Relaxed point defects in Mg2CdO3 (P-3m1)

Each is one defect in a periodic cell, named by the atoms that it adds and removes. Nearby atoms may have rearranged, and its site needn't be the most stable one. Unless it was free, the lattice is the bulk crystal's, which may come from another functional.

One interstitial Mg atom (Cd12Mg25O36, charge +2), loosely relaxed in r2SCAN:
73
Lattice="6.1595 0 -7.7029 -3.0797 5.3343 -7.7029 3.0797 5.3343 7.7029" pbc="T T T"
O 3.103 5.336 -11.572
Mg 3.096 3.543 -10.381
Mg 1.552 6.218 -10.356
Mg 4.597 6.186 -10.325
O 1.595 4.425 -9.267
O 3.113 7.079 -9.252
O 4.642 4.425 -9.19
Cd 0.013 4.875 -7.853
Cd 4.513 2.691 -7.691
Cd 3.044 5.345 -7.698
Cd 6.091 5.407 -7.697
Cd 4.718 8.026 -7.697
Mg -0.001 7.119 -7.044
O 4.648 0.917 -6.187
O 3.043 3.569 -6.186
O 4.588 6.248 -6.21
O -1.483 6.258 -6.224
O 1.48 6.256 -6.221
O 6.198 8.906 -6.211
O 0.01 3.511 -6.148
O 6.119 3.571 -6.149
O 3.115 8.921 -6.148
Mg -1.536 4.443 -5.06
Mg 3.082 7.119 -5.058
Mg 3.08 1.779 -5.013
Mg 6.161 1.781 -5.039
Mg 1.539 4.444 -5.036
Mg 4.595 4.462 -5.037
Mg 6.16 7.113 -5.036
Mg 4.646 9.794 -5.039
Mg 0.004 7.111 -4.707
O 6.159 5.339 -3.87
O 3.069 5.356 -3.868
O 4.625 8.002 -3.868
O 3.087 0.02 -3.815
O 1.554 2.655 -3.816
O 4.602 2.663 -3.816
O 7.693 2.68 -3.834
O -0.006 5.322 -3.833
O 1.556 8.003 -3.832
Mg 1.532 0.886 -2.651
Mg -0.031 3.559 -2.725
Mg 3.08 3.568 -2.65
Mg 6.176 3.583 -2.722
Mg 4.627 6.244 -2.677
Mg 7.68 6.22 -2.678
Mg 3.094 8.866 -2.721
Mg 1.587 6.225 -2.62
Mg -0.02 8.932 -2.621
O -0.048 1.745 -1.567
O 4.613 4.505 -1.565
O 7.67 4.439 -1.488
O 1.555 4.495 -1.549
O 0 7.114 -1.543
O 3.091 7.144 -1.487
O 6.16 7.115 -1.537
O 1.495 9.771 -1.547
O 3.077 1.783 -1.282
Cd 1.131 2.89 -0.158
Cd 5.016 2.911 -0.152
Cd 0.026 0.029 0.003
Cd 3.091 5.3 0.003
Cd 6.232 5.418 0.011
Cd 1.514 7.907 0.005
Cd 4.656 7.9 0.013
O 3.086 3.496 1.482
O 1.534 6.185 1.492
O 4.631 6.187 1.516
Mg 1.538 4.445 2.643
Mg 4.622 4.447 2.665
Mg 3.08 7.082 2.665
O 3.069 5.315 3.836
O 1.537 7.999 3.832

One interstitial Cd atom (Cd13Mg24O36, charge +2), loosely relaxed in r2SCAN:
73
Lattice="6.1595 0 -7.7029 -3.0797 5.3343 -7.7029 3.0797 5.3343 7.7029" pbc="T T T"
O 0.007 5.329 -11.552
O 3.09 5.324 -11.551
Mg 3.091 3.544 -10.372
Mg 1.548 6.216 -10.376
Mg 4.599 6.187 -10.332
O 1.598 4.424 -9.265
O 3.114 7.067 -9.256
O 4.652 4.42 -9.178
Cd 0.01 4.746 -7.865
Cd 4.483 2.697 -7.679
Cd 3.037 5.351 -7.694
Cd 6.075 5.432 -7.687
Cd 4.747 8.029 -7.686
Cd 0 7.114 -7.234
O 4.646 0.923 -6.184
O 3.04 3.562 -6.184
O 4.596 6.253 -6.199
O 6.196 8.898 -6.198
O -0.003 3.502 -6.126
O 6.112 3.589 -6.122
O -1.584 6.209 -6.129
O 1.579 6.195 -6.129
O 3.131 8.916 -6.122
Mg 3.08 1.779 -5.008
Mg 6.149 1.789 -5.021
Mg -1.545 4.435 -5.04
Mg 1.537 4.432 -5.024
Mg 4.591 4.466 -5.032
Mg 3.095 7.113 -5.038
Mg 6.159 7.114 -5.022
Mg 4.651 9.794 -5.031
Mg -0.002 7.114 -4.744
O 6.164 5.347 -3.858
O 4.629 7.994 -3.857
O 7.688 8 -3.857
O 1.533 2.666 -3.85
O 4.622 2.677 -3.849
O 7.698 2.683 -3.821
O -0.01 5.328 -3.821
O 3.084 5.347 -3.847
O 1.552 7.997 -3.822
Mg 1.531 0.891 -2.673
Mg -0.03 3.56 -2.739
Mg 3.084 3.566 -2.672
Mg 6.178 3.584 -2.738
Mg 4.627 6.24 -2.671
Mg 7.683 6.223 -2.67
Mg 3.094 8.863 -2.739
Mg 1.584 6.225 -2.629
Mg -0.021 8.93 -2.629
O -0.047 1.743 -1.563
O 3.082 1.778 -1.615
O 1.564 4.496 -1.551
O 4.612 4.506 -1.563
O 1.485 9.777 -1.551
O 7.662 4.434 -1.474
O 0.001 7.115 -1.546
O 6.16 7.114 -1.537
O 3.09 7.154 -1.475
Cd 1.027 2.956 -0.163
Cd 5.136 2.972 -0.165
Cd 0.036 0.032 0.01
Cd 3.089 5.29 0.009
Cd 6.253 5.438 0.025
Cd 1.503 7.881 0.016
Cd 4.663 7.874 0.024
O 1.527 6.19 1.505
O 4.635 6.186 1.519
O 3.087 3.605 1.576
Mg 1.534 4.46 2.664
Mg 4.634 4.451 2.68
Mg 3.076 7.081 2.67
O 3.067 5.335 3.856

One interstitial Cd atom (Cd13Mg24O36, charge +1, atomic moments summing to 0.8 μB), loosely relaxed in r2SCAN:
73
Lattice="6.1595 0 -7.7029 -3.0797 5.3343 -7.7029 3.0797 5.3343 7.7029" pbc="T T T"
O 3.082 5.319 -11.546
Mg 3.096 3.541 -10.375
Mg 1.545 6.214 -10.374
Mg 4.601 6.182 -10.333
O 1.605 4.399 -9.288
O 3.132 7.068 -9.276
O 4.642 4.423 -9.18
Cd 0.013 4.792 -7.885
Cd 4.491 2.697 -7.682
Cd 3.005 5.368 -7.688
Cd 6.079 5.427 -7.689
Cd 4.743 8.029 -7.69
Cd -0.004 7.122 -7.168
O 4.639 0.924 -6.184
O 3.043 3.561 -6.183
O 4.602 6.252 -6.198
O 6.191 8.897 -6.199
O -0.005 3.492 -6.132
O 6.102 3.598 -6.126
O -1.603 6.199 -6.065
O 1.595 6.187 -6.069
O 3.143 8.922 -6.128
Mg 3.08 1.78 -5.011
Mg 6.144 1.795 -5.022
Mg -1.546 4.429 -5.041
Mg 1.536 4.427 -5.022
Mg 4.59 4.468 -5.036
Mg 3.1 7.117 -5.039
Mg 6.16 7.115 -5.033
Mg 4.655 9.796 -5.037
Mg 0.002 7.113 -4.718
O 1.527 2.667 -3.86
O 4.625 2.68 -3.859
O 6.167 5.351 -3.862
O 4.632 7.99 -3.861
O 7.684 8.001 -3.863
O 3.089 10.657 -3.859
O 7.696 2.689 -3.811
O -0.014 5.32 -3.812
O 3.094 5.345 -3.844
O 1.562 7.996 -3.811
Mg 1.531 0.89 -2.671
Mg -0.033 3.557 -2.737
Mg 3.085 3.562 -2.67
Mg 6.178 3.585 -2.736
Mg 4.628 6.243 -2.671
Mg 7.679 6.22 -2.671
Mg 3.097 8.861 -2.733
Mg 1.588 6.228 -2.63
Mg -0.024 8.93 -2.628
O 3.082 1.772 -1.653
O -0.069 1.743 -1.588
O 1.552 4.511 -1.575
O 4.628 4.519 -1.587
O 1.48 9.754 -1.569
O 7.67 4.438 -1.476
O 0.002 7.112 -1.543
O 3.092 7.137 -1.478
O 6.161 7.113 -1.54
Cd 1.04 2.944 -0.187
Cd 5.104 2.952 -0.183
Cd 0.068 0.052 0.015
Cd 3.089 5.25 0.015
Cd 6.245 5.431 0.02
Cd 1.509 7.89 0.011
Cd 4.657 7.882 0.019
O 1.527 6.199 1.504
O 4.638 6.195 1.518
O 3.09 3.631 1.643
Mg 1.528 4.463 2.663
Mg 4.642 4.454 2.682
Mg 3.077 7.077 2.666
O 3.065 5.342 3.862

O in place of one Mg atom (Cd12Mg23O37, charge +2), loosely relaxed in r2SCAN:
72
Lattice="6.1595 0 -7.7029 -3.0797 5.3343 -7.7029 3.0797 5.3343 7.7029" pbc="T T T"
O 0.028 5.338 -11.566
O 3.089 5.174 -11.481
Mg 3.078 3.508 -10.363
Mg 1.61 6.206 -10.427
Mg 4.568 6.229 -10.44
O 1.539 4.429 -9.185
O 4.646 4.431 -9.18
O 3.093 7.109 -9.234
Cd 4.547 2.658 -7.787
Cd -3.066 5.323 -7.693
Cd 0.044 5.318 -7.731
Cd 3.083 5.34 -7.715
Cd 1.559 7.995 -7.719
Cd 4.624 8 -7.719
O -1.437 6.202 -6.296
O 4.601 0.931 -6.238
O 3.136 3.539 -6.186
O -0.002 3.561 -6.197
O 1.543 6.225 -6.208
O 4.652 6.152 -6.206
O 3.1 8.912 -6.214
O 6.163 8.882 -6.209
O 6.136 3.253 -6.011
O 6.113 2.125 -5.338
Mg 6.159 7.088 -5.054
Mg 3.079 1.788 -5.015
Mg -1.578 4.456 -5.024
Mg 1.514 4.457 -5.046
Mg 4.517 4.491 -4.96
Mg -0.002 7.121 -5.038
Mg 3.081 7.128 -5.043
Mg 4.676 9.785 -5.016
O -0.013 5.343 -3.858
O 6.156 5.278 -3.884
O 1.556 8.023 -3.866
O 4.615 7.961 -3.86
O 1.528 2.68 -3.843
O 4.523 2.718 -3.765
O 3.041 5.352 -3.836
O -1.458 8.065 -3.799
Mg 1.572 0.89 -2.663
Mg 6.164 3.523 -2.681
Mg -0.014 3.564 -2.666
Mg 7.709 6.214 -2.652
Mg 1.523 6.255 -2.664
Mg 3.1 8.888 -2.657
Mg 3.016 3.599 -2.623
Mg 4.597 6.225 -2.646
Mg 0.069 8.919 -2.617
O 0.013 1.795 -1.458
O 3.108 1.785 -1.537
O 1.512 4.454 -1.483
O 4.609 4.45 -1.507
O 7.704 4.464 -1.507
O 0.005 7.148 -1.533
O 3.07 7.113 -1.497
O 6.145 7.078 -1.525
O 1.572 9.803 -1.502
Cd 1.607 2.652 -0.068
Cd -0.005 5.407 -0.074
Cd 3.087 5.347 0.009
Cd 6.147 5.314 -0.023
Cd 1.547 8.006 0.008
Cd 4.615 7.993 0.012
O 3.027 3.543 1.498
O 1.507 6.143 1.502
O 4.646 6.22 1.505
Mg 1.642 4.48 2.743
Mg 4.66 4.453 2.658
Mg 3.085 7.121 2.676
O 3.119 5.353 3.867
O 1.553 7.954 3.856

O in place of one Mg atom (Cd12Mg23O37, charge -4), loosely relaxed in r2SCAN:
72
Lattice="6.1595 0 -7.7029 -3.0797 5.3343 -7.7029 3.0797 5.3343 7.7029" pbc="T T T"
O 4.611 2.673 -11.551
O 3.076 5.186 -11.478
O -0.029 5.316 -11.466
Mg 1.598 6.262 -10.463
Mg 4.564 6.252 -10.463
Mg 3.097 3.534 -10.331
O 1.562 4.415 -9.209
O 4.607 4.435 -9.204
O 3.085 7.113 -9.243
Cd 0.133 5.27 -7.787
Cd 3.16 5.327 -7.678
Cd 1.499 7.937 -7.677
Cd 4.587 8.07 -7.677
Cd 6.162 0.058 -7.596
Cd 4.687 2.634 -7.564
O 6.178 1.757 -6.423
O 4.091 0.602 -6.221
O 0.095 3.446 -6.155
O 3.08 3.575 -6.158
O 6.162 4.158 -6.219
O -0.998 5.907 -6.217
O 1.684 6.199 -6.163
O 4.58 6.355 -6.162
O 2.992 8.79 -6.16
O 6.149 8.879 -6.158
Mg 3.101 1.783 -5.029
Mg 4.641 4.428 -5.031
Mg -1.552 4.467 -5.034
Mg 1.523 4.456 -5.049
Mg -0.025 7.107 -5.035
Mg 3.085 7.114 -5.026
Mg 6.162 7.098 -5.046
Mg 4.631 9.815 -5.036
O 1.552 2.678 -3.846
O 4.497 2.749 -3.776
O 0.036 5.316 -3.757
O 3.084 5.359 -3.818
O 6.164 5.373 -3.764
O 1.563 7.988 -3.82
O 4.6 7.991 -3.818
O -1.404 8.068 -3.775
Mg 6.168 3.492 -2.761
Mg 1.534 0.9 -2.618
Mg 0.001 3.544 -2.616
Mg 3.059 3.556 -2.628
Mg 1.551 6.227 -2.64
Mg 4.617 6.226 -2.64
Mg 7.714 6.231 -2.617
Mg 0.017 8.913 -2.634
Mg 3.084 8.883 -2.641
O 0.003 1.779 -1.657
O 3.086 1.795 -1.504
O 1.575 4.444 -1.503
O 4.589 4.443 -1.503
O 7.72 4.436 -1.506
O 0.021 7.146 -1.501
O 3.084 7.112 -1.487
O 6.149 7.139 -1.507
O 1.528 9.756 -1.51
Cd 6.04 5.252 -0.088
Cd -0.005 5.474 -0.085
Cd 1.495 2.629 0.119
Cd 3.006 5.321 0.061
Cd 4.679 7.935 0.061
Cd 1.577 8.078 0.062
O 3.098 3.551 1.541
O 4.49 6.195 1.551
O 1.585 6.348 1.551
Mg 1.53 4.421 2.668
Mg 4.635 4.456 2.656
Mg 3.083 7.111 2.698
O 3.086 5.324 3.857

O in place of one Mg atom (Cd12Mg23O37, charge +1, atomic moments summing to 0.9 μB), loosely relaxed in r2SCAN:
72
Lattice="6.1595 0 -7.7029 -3.0797 5.3343 -7.7029 3.0797 5.3343 7.7029" pbc="T T T"
O 0.023 5.336 -11.565
O 3.081 5.196 -11.507
Mg 3.077 3.521 -10.371
Mg 1.593 6.232 -10.438
Mg 4.569 6.238 -10.448
O 1.562 4.414 -9.213
O 4.647 4.433 -9.187
O 3.092 7.113 -9.243
Cd 4.56 2.651 -7.768
Cd -3.045 5.343 -7.666
Cd 0.075 5.292 -7.749
Cd 3.087 5.34 -7.722
Cd 1.545 7.972 -7.715
Cd 4.622 8.005 -7.722
O 4.501 0.841 -6.288
O -1.389 6.162 -6.324
O 0.008 3.52 -6.182
O 3.125 3.543 -6.196
O 1.581 6.225 -6.192
O 4.659 6.153 -6.207
O 3.091 8.887 -6.215
O 6.157 8.872 -6.201
O 6.143 3.389 -6.009
O 6.158 2.255 -5.307
Mg -1.567 4.479 -5.053
Mg -0.012 7.108 -5.063
Mg 3.085 1.796 -5.017
Mg 1.515 4.451 -5.048
Mg 4.518 4.476 -4.957
Mg 3.079 7.111 -5.041
Mg 6.16 7.085 -5.045
Mg 4.658 9.774 -5.022
O -0.01 5.341 -3.855
O 6.159 5.29 -3.864
O 1.561 8.017 -3.864
O 4.611 7.96 -3.864
O 1.524 2.675 -3.841
O 4.487 2.748 -3.768
O 3.047 5.346 -3.824
O 7.701 7.96 -3.843
O -1.436 8.078 -3.793
Mg 1.567 0.888 -2.651
Mg 6.152 3.522 -2.697
Mg -0.015 3.554 -2.666
Mg 1.526 6.25 -2.669
Mg 3.096 8.888 -2.659
Mg 3.026 3.569 -2.617
Mg 4.601 6.227 -2.646
Mg 7.705 6.217 -2.64
Mg 0.066 8.916 -2.621
O -0.004 1.793 -1.461
O 3.104 1.774 -1.531
O 1.512 4.441 -1.476
O 4.619 4.458 -1.485
O 7.706 4.467 -1.491
O 0.009 7.142 -1.53
O 3.07 7.108 -1.497
O 6.142 7.083 -1.521
O 1.561 9.787 -1.516
Cd -0.005 5.406 -0.074
Cd 1.601 2.623 -0.041
Cd 3.069 5.34 0.015
Cd 6.129 5.297 -0.031
Cd 1.553 8.015 0.011
Cd 4.619 7.99 0.013
O 3.049 3.555 1.506
O 1.507 6.154 1.507
O 4.643 6.21 1.506
Mg 4.654 4.444 2.66
Mg 1.646 4.484 2.745
Mg 3.082 7.126 2.681
O 3.115 5.361 3.869

O in place of one Mg atom (Cd12Mg23O37, charge -1, atomic moments summing to 0.9 μB), loosely relaxed in r2SCAN:
72
Lattice="6.1595 0 -7.7029 -3.0797 5.3343 -7.7029 3.0797 5.3343 7.7029" pbc="T T T"
O 3.078 4.84 -11.871
O 3.079 6.077 -11.352
Mg 3.095 3.444 -10.322
Mg 1.379 6.399 -10.333
Mg 4.776 6.38 -10.335
O 1.575 4.491 -9.294
O 4.585 4.498 -9.294
O 3.07 7.176 -9.183
Cd 0.068 5.314 -7.756
Cd 3.108 5.335 -7.737
Cd 4.61 8.036 -7.713
Cd 6.165 0.058 -7.615
Cd 4.66 2.643 -7.623
O 4.465 0.786 -6.288
O 6.15 3.719 -6.285
O -1.385 6.108 -6.289
O 0.07 3.511 -6.208
O 3.077 3.561 -6.213
O 1.566 6.216 -6.205
O 4.601 6.251 -6.204
O 3.016 8.847 -6.195
O 6.166 8.839 -6.243
Mg -1.389 4.396 -5.162
Mg 4.472 9.74 -5.164
Mg 3.137 1.795 -5.056
Mg 4.632 4.402 -5.056
Mg 1.569 4.455 -5.054
Mg -0.064 7.131 -5.055
Mg 3.065 7.093 -5.061
Mg 6.161 7.093 -5.066
O 3.095 0.027 -3.854
O 6.158 5.328 -3.855
O -0.01 5.358 -3.865
O 3.053 5.372 -3.851
O 1.573 8.021 -3.851
O 4.609 7.971 -3.866
O 1.505 2.692 -3.847
O 4.448 2.798 -3.768
O -1.373 8.126 -3.763
Mg 6.161 3.517 -2.75
Mg 4.614 6.212 -2.677
Mg 1.566 6.258 -2.67
Mg 3.097 8.91 -2.678
Mg 1.509 0.931 -2.638
Mg -0.016 3.579 -2.649
Mg 3.019 3.613 -2.638
Mg 7.713 6.208 -2.646
Mg 0.048 8.96 -2.636
O -0.023 1.811 -1.504
O 3.01 1.83 -1.474
O 1.525 4.481 -1.518
O 4.589 4.475 -1.5
O 7.731 4.471 -1.487
O 0.062 7.148 -1.488
O 3.108 7.14 -1.517
O 6.167 7.116 -1.52
O 1.562 9.806 -1.515
Cd 6.108 5.314 -0.055
Cd 4.577 2.673 0.011
Cd 3.047 5.342 0.013
Cd -0.01 5.384 -0.029
Cd 1.575 8.022 -0.012
Cd 4.658 7.982 -0.01
Cd 1.482 2.644 0.097
O 3.074 3.564 1.518
O 1.557 6.247 1.52
O 4.597 6.222 1.519
Mg 1.519 4.405 2.657
Mg 4.591 4.461 2.661
Mg 3.097 7.092 2.661
O 1.556 7.972 3.84
O 3.109 5.373 3.869

O in place of one Mg atom (Cd12Mg23O37, charge -3, atomic moments summing to 0.9 μB), loosely relaxed in r2SCAN:
72
Lattice="6.1595 0 -7.7029 -3.0797 5.3343 -7.7029 3.0797 5.3343 7.7029" pbc="T T T"
O 3.077 5.19 -11.473
O -0.018 5.341 -11.504
Mg 1.596 6.264 -10.462
Mg 4.563 6.252 -10.458
Mg 3.097 3.536 -10.324
O 1.557 4.417 -9.217
O 4.614 4.428 -9.185
O 3.078 7.115 -9.238
Cd 0.13 5.27 -7.803
Cd 1.611 2.614 -7.654
Cd 3.154 5.307 -7.688
Cd 1.508 7.947 -7.68
Cd 4.582 8.037 -7.688
Cd 4.753 2.582 -7.48
O 4.157 0.762 -6.275
O 6.423 1.479 -6.258
O 6.108 3.969 -6.27
O 0.064 3.467 -6.169
O 3.068 3.579 -6.158
O -0.964 5.958 -6.195
O 1.685 6.218 -6.176
O 4.598 6.324 -6.163
O 3.03 8.852 -6.167
O 6.15 8.902 -6.179
Mg 4.645 9.883 -5.066
Mg 3.062 1.807 -5.013
Mg 4.617 4.44 -5.025
Mg -1.566 4.485 -5.03
Mg 1.516 4.467 -5.045
Mg 0.009 7.141 -5.001
Mg 3.099 7.131 -5.034
Mg 6.148 7.125 -5.04
O 1.521 2.68 -3.831
O 4.489 2.749 -3.778
O 0.036 5.327 -3.758
O 3.072 5.364 -3.816
O 6.15 5.352 -3.804
O 1.566 8.005 -3.83
O 4.605 7.991 -3.827
O 7.69 8.002 -3.848
O -1.409 8.074 -3.776
Mg 6.157 3.491 -2.759
Mg 3.096 8.891 -2.66
Mg 1.527 0.913 -2.625
Mg -0.017 3.555 -2.61
Mg 3.052 3.563 -2.627
Mg 1.55 6.231 -2.631
Mg 4.614 6.229 -2.642
Mg 7.694 6.238 -2.629
Mg 0.011 8.916 -2.642
O -0.019 1.792 -1.573
O 3.063 1.797 -1.493
O 1.563 4.44 -1.486
O 4.584 4.44 -1.499
O 7.7 4.441 -1.51
O 3.082 7.12 -1.485
O 6.151 7.126 -1.511
O 0.024 7.155 -1.486
O 1.531 9.77 -1.522
Cd 6.041 5.272 -0.073
Cd -0.015 5.453 -0.063
Cd 9.21 5.315 -0.011
Cd 1.505 2.64 0.098
Cd 3.019 5.333 0.051
Cd 1.577 8.052 0.052
O 3.081 3.557 1.537
O 1.542 6.291 1.55
O 4.498 6.205 1.553
Mg 1.493 4.406 2.659
Mg 4.622 4.467 2.662
Mg 3.059 7.11 2.688
O 3.082 5.345 3.874

O in place of one Cd atom (Cd11Mg24O37, charge -4), loosely relaxed in r2SCAN:
72
Lattice="6.1595 0 -7.7029 -3.0797 5.3343 -7.7029 3.0797 5.3343 7.7029" pbc="T T T"
O 3.083 5.371 -11.489
Mg 3.089 3.55 -10.375
Mg 1.518 6.201 -10.359
Mg 4.614 6.275 -10.352
O 1.576 4.434 -9.218
O 4.627 4.459 -9.19
O 3.058 7.128 -9.202
O 5.874 9.673 -7.995
Cd 4.685 2.568 -7.714
Cd -0.178 5.323 -7.715
Cd 3.033 5.313 -7.739
Cd 4.657 7.992 -7.634
O 0.014 3.546 -6.169
O 3.053 3.559 -6.218
O 6.138 3.558 -6.222
O 1.514 6.216 -6.232
O 4.542 6.206 -6.242
O 3.064 8.893 -6.163
O 4.576 0.974 -6.098
O -1.455 6.24 -6.098
O 6.202 8.743 -5.719
Mg 6.175 1.718 -5.111
Mg 3.061 1.765 -5.069
Mg 4.555 4.425 -5.108
Mg 1.515 4.456 -5.065
Mg 4.681 9.809 -5.104
Mg -1.557 4.463 -5.027
Mg 6.115 7.024 -4.993
Mg -0.004 7.15 -5
Mg 3.062 7.103 -5.045
O 5.973 5.328 -4.023
O 3.132 0.016 -3.898
O 7.618 2.614 -3.911
O 1.565 2.681 -3.861
O 4.558 2.673 -3.862
O 3.022 5.315 -3.868
O 1.579 7.953 -3.899
O -1.454 2.648 -3.754
O 0.007 5.317 -3.836
O 4.562 7.922 -3.77
Mg 6.02 3.503 -2.757
Mg 3.121 8.837 -2.682
Mg 1.56 0.89 -2.628
Mg 0.023 3.583 -2.634
Mg 3.043 3.566 -2.644
Mg 4.635 6.174 -2.623
Mg 1.53 6.268 -2.628
Mg 7.794 6.325 -2.626
Mg -0.069 9.169 -2.228
O 7.342 4.576 -2.037
O 1.8 9.808 -1.701
O 0.057 1.87 -1.558
O -0.004 7.07 -1.556
O 3.107 1.803 -1.516
O 1.545 4.443 -1.492
O 4.545 4.434 -1.519
O 3.058 7.09 -1.476
O 6.165 7.145 -1.509
Cd 6.715 5.226 -0.095
Cd 1.492 2.54 0.029
Cd 4.626 2.724 0.01
Cd 0.041 5.357 -0.005
Cd 3.109 5.353 0.029
Cd 4.603 7.952 -0.012
Cd 1.335 8.272 0.116
O 3.059 3.567 1.528
O 1.536 6.213 1.529
O 4.614 6.23 1.521
Mg 1.517 4.425 2.733
Mg 4.634 4.451 2.68
Mg 3.077 7.117 2.652
O 3.119 5.375 3.847

O in place of one Cd atom (Cd11Mg24O37, charge -1, atomic moments summing to 0.9 μB), loosely relaxed in r2SCAN:
72
Lattice="6.1595 0 -7.7029 -3.0797 5.3343 -7.7029 3.0797 5.3343 7.7029" pbc="T T T"
O 0.012 5.334 -11.555
O 3.085 5.344 -11.526
Mg 3.094 3.565 -10.338
Mg 1.534 6.211 -10.345
Mg 4.632 6.236 -10.338
O 4.625 4.449 -9.185
O 1.552 4.455 -9.201
O 3.124 7.156 -9.173
Cd 4.701 2.512 -7.698
Cd 1.529 2.687 -7.703
Cd -0.155 5.334 -7.707
Cd 3.072 5.298 -7.695
Cd 1.524 7.984 -7.685
Cd 4.64 7.927 -7.573
O 3.087 3.542 -6.2
O 6.164 3.545 -6.172
O -0.004 3.563 -6.189
O 1.548 6.2 -6.198
O 3.067 8.872 -6.17
O 4.555 0.927 -6.085
O -1.486 6.248 -6.112
O 4.615 6.174 -6.148
O 6.151 8.81 -6.081
Mg 6.175 1.726 -5.089
Mg 1.539 4.445 -5.051
Mg -1.571 4.473 -5.082
Mg 0.01 7.1 -5.051
Mg 4.649 9.799 -5.082
Mg 3.064 1.795 -5.015
Mg 4.612 4.412 -5.048
Mg 3.08 7.093 -5.025
Mg 6.162 7.089 -5.02
O -1.539 2.69 -3.858
O 1.557 2.686 -3.865
O 1.557 7.968 -3.869
O 4.621 2.672 -3.819
O 0.02 5.34 -3.821
O 3.093 5.324 -3.825
O 6.182 5.326 -3.838
O -1.525 8.021 -3.822
O 4.622 7.984 -3.815
Mg 6.112 3.518 -2.686
Mg 0.02 3.587 -2.659
Mg 7.769 6.334 -2.704
Mg 0.129 8.876 -2.708
Mg 3.117 8.888 -2.654
Mg 1.513 0.866 -2.614
Mg 3.072 3.556 -2.632
Mg 1.556 6.218 -2.624
Mg 4.641 6.216 -2.625
O 7.779 4.489 -1.796
O 0.014 1.861 -1.608
O 1.614 9.736 -1.608
O 3.094 1.783 -1.512
O 1.561 4.441 -1.49
O 4.686 4.453 -1.47
O -0.009 7.141 -1.495
O 3.087 7.104 -1.482
O 6.191 7.084 -1.5
O 8.218 4.738 -0.49
Cd 1.467 2.53 0.002
Cd 0.012 5.302 0.007
Cd 3.05 5.337 0.013
Cd 1.449 8.146 0.006
Cd 6.119 5.379 0.122
O 3.078 3.554 1.5
O 1.523 6.228 1.504
O 4.591 6.242 1.527
Mg 3.075 7.133 2.633
Mg 1.556 4.435 2.652
Mg 4.631 4.451 2.655
O 3.113 5.353 3.805

O in place of one Cd atom (Cd11Mg24O37, charge -3, atomic moments summing to 0.9 μB), loosely relaxed in r2SCAN:
72
Lattice="6.1595 0 -7.7029 -3.0797 5.3343 -7.7029 3.0797 5.3343 7.7029" pbc="T T T"
O 4.597 7.967 -11.597
O 3.093 5.36 -11.503
Mg 3.089 3.549 -10.363
Mg 1.523 6.208 -10.367
Mg 4.619 6.246 -10.357
O 1.552 4.444 -9.209
O 4.627 4.453 -9.184
O 3.063 7.115 -9.213
Cd 4.694 2.532 -7.7
Cd -0.154 5.322 -7.715
Cd 3.047 5.296 -7.717
Cd 4.585 7.961 -7.698
O 5.646 9.824 -7.742
O 0.016 3.556 -6.185
O 3.068 3.57 -6.205
O 6.154 3.562 -6.199
O 1.534 6.222 -6.214
O 4.582 6.216 -6.215
O 3.061 8.886 -6.165
O 4.553 1 -6.062
O -1.46 6.239 -6.111
O 6.249 8.767 -5.838
Mg 6.176 1.73 -5.099
Mg 4.591 4.433 -5.079
Mg 1.534 4.456 -5.061
Mg 4.698 9.818 -5.145
Mg 3.059 1.787 -5.041
Mg -1.533 4.466 -5.034
Mg 0.004 7.131 -5.034
Mg 3.072 7.117 -5.04
Mg 6.15 7.055 -4.998
O 3.1 0.008 -3.867
O 1.56 2.684 -3.867
O 3.055 5.334 -3.851
O 6.064 5.341 -3.945
O 1.533 7.979 -3.873
O -1.482 2.639 -3.776
O 4.591 2.699 -3.825
O 0.015 5.316 -3.829
O 4.584 7.958 -3.795
Mg 6.09 3.542 -2.721
Mg 3.106 8.872 -2.673
Mg 1.524 0.868 -2.621
Mg 0.018 3.561 -2.639
Mg 3.064 3.563 -2.636
Mg 1.539 6.248 -2.626
Mg 4.625 6.207 -2.626
Mg 7.767 6.261 -2.633
Mg -0.022 8.986 -2.549
O 7.529 4.483 -1.89
O 1.673 9.756 -1.652
O 0.037 1.851 -1.57
O 3.094 1.784 -1.516
O 1.552 4.442 -1.494
O 4.603 4.454 -1.493
O -0.005 7.101 -1.534
O 3.058 7.106 -1.489
O 6.16 7.124 -1.505
Cd 1.476 2.532 0.016
Cd 4.602 2.696 0.007
Cd 0.031 5.336 0.002
Cd 6.484 5.283 -0.05
Cd 3.09 5.363 0.015
Cd 4.599 7.974 -0.007
Cd 1.322 8.273 0.051
O 3.064 3.562 1.5
O 1.535 6.22 1.505
O 4.634 6.224 1.493
Mg 4.64 4.464 2.647
Mg 3.072 7.12 2.634
Mg 1.534 4.432 2.67
O 3.115 5.358 3.804
